Relaxed point defects in Th5NiO8 (P-3m1)

Each is one defect in a periodic cell, named by the atoms that it adds and removes. Nearby atoms may have rearranged, and its site needn't be the most stable one. Unless it was free, the lattice is the bulk crystal's, which may come from another functional.

One O vacancy (Ni7O55Th35, net moment 3.7 μB), relaxed in r2SCAN:
97
Lattice="0 0 -16.6941 7.8927 6.8353 -16.6941 9.8659 -3.4177 16.6941" pbc="T T T"
O 9.868 5.683 -27.709
Th 9.865 5.696 -23.204
O 7.899 4.56 -22.391
O 11.839 4.557 -22.389
O 3.949 2.28 -20.766
O 9.868 5.694 -20.762
Th 7.893 4.554 -19.95
Th 11.839 4.557 -19.947
O 5.92 3.418 -19.127
O 9.865 3.416 -19.125
O 7.891 6.83 -19.128
O 1.969 1.139 -17.503
O 7.895 4.555 -17.507
O 11.839 4.557 -17.506
Th 5.92 3.418 -16.691
Th 9.868 3.415 -16.689
Th 13.814 3.42 -16.689
Th 7.892 6.824 -16.702
O 3.947 2.28 -15.877
O 7.891 2.279 -15.877
O 11.847 2.283 -15.871
O 9.866 5.687 -15.871
O 3.929 0.012 -14.239
O 5.92 3.418 -14.248
O 9.864 3.396 -14.239
O 13.832 3.427 -14.239
Th 3.942 2.284 -13.434
Th 7.89 2.272 -13.434
Th 11.842 2.275 -13.432
Th 15.792 2.279 -13.434
Th 9.861 5.696 -13.432
O 5.923 1.135 -12.635
O 9.864 1.078 -12.57
O 1.921 1.171 -12.57
O 7.894 4.562 -12.635
O 11.839 4.557 -12.639
O 3.97 2.285 -11.013
O 7.875 2.296 -11.013
O 11.849 2.287 -11.015
O 15.78 2.254 -11.013
Th 5.934 1.133 -10.191
Th 13.799 1.13 -10.191
Th 7.891 4.573 -10.191
Th 11.839 4.557 -10.192
Th 2.071 1.088 -10.139
Th 9.861 1.25 -10.139
Ni 3.934 0.007 -8.367
Ni 7.952 -0.039 -8.381
Ni 11.776 -0.032 -8.381
Ni 9.866 3.403 -8.367
Ni 13.825 3.424 -8.367
Ni 5.92 3.418 -8.344
Th 5.92 -1.138 -6.509
Th 9.866 -1.139 -6.475
Th 3.945 2.285 -6.511
Th 7.888 2.274 -6.511
Th 11.84 2.278 -6.509
Th 15.792 2.276 -6.511
O 1.97 1.143 -5.678
O 5.919 1.132 -5.697
O 9.864 1.134 -5.678
O 13.806 1.143 -5.697
O 5.917 -1.14 -4.068
O 7.89 2.28 -4.072
O 11.84 2.281 -4.068
O 15.785 2.275 -4.072
O 9.866 -1.139 -4.049
Th 5.917 1.14 -3.256
Th 13.814 1.141 -3.256
Th 7.89 -2.28 -3.25
Th 1.976 1.137 -3.25
Th 9.866 1.143 -3.25
O 3.945 0.002 -2.431
O 7.889 0.004 -2.434
O 11.845 0.001 -2.434
O 13.814 3.418 -2.431
O 7.894 -2.275 -0.808
O 5.917 1.139 -0.813
O 9.868 1.136 -0.808
O 13.813 1.142 -0.813
Th 3.943 0 0.005
Th 7.884 0.006 -0.008
Th 11.849 0.005 -0.008
O 5.911 -1.135 0.823
O 9.866 -1.139 0.828
O 15.786 2.277 0.817
O 9.867 -3.411 2.425
O 7.898 -0.004 2.425
O 11.833 -0.002 2.425
Th 9.866 -1.139 3.189
Th 5.921 -1.135 3.262
O 7.946 -2.249 4.124
O 13.807 1.138 4.059
O 5.907 -1.135 5.679
Th 7.8 -2.338 6.555
Ni 9.87 -3.347 8.313
O 7.898 -2.277 11.016
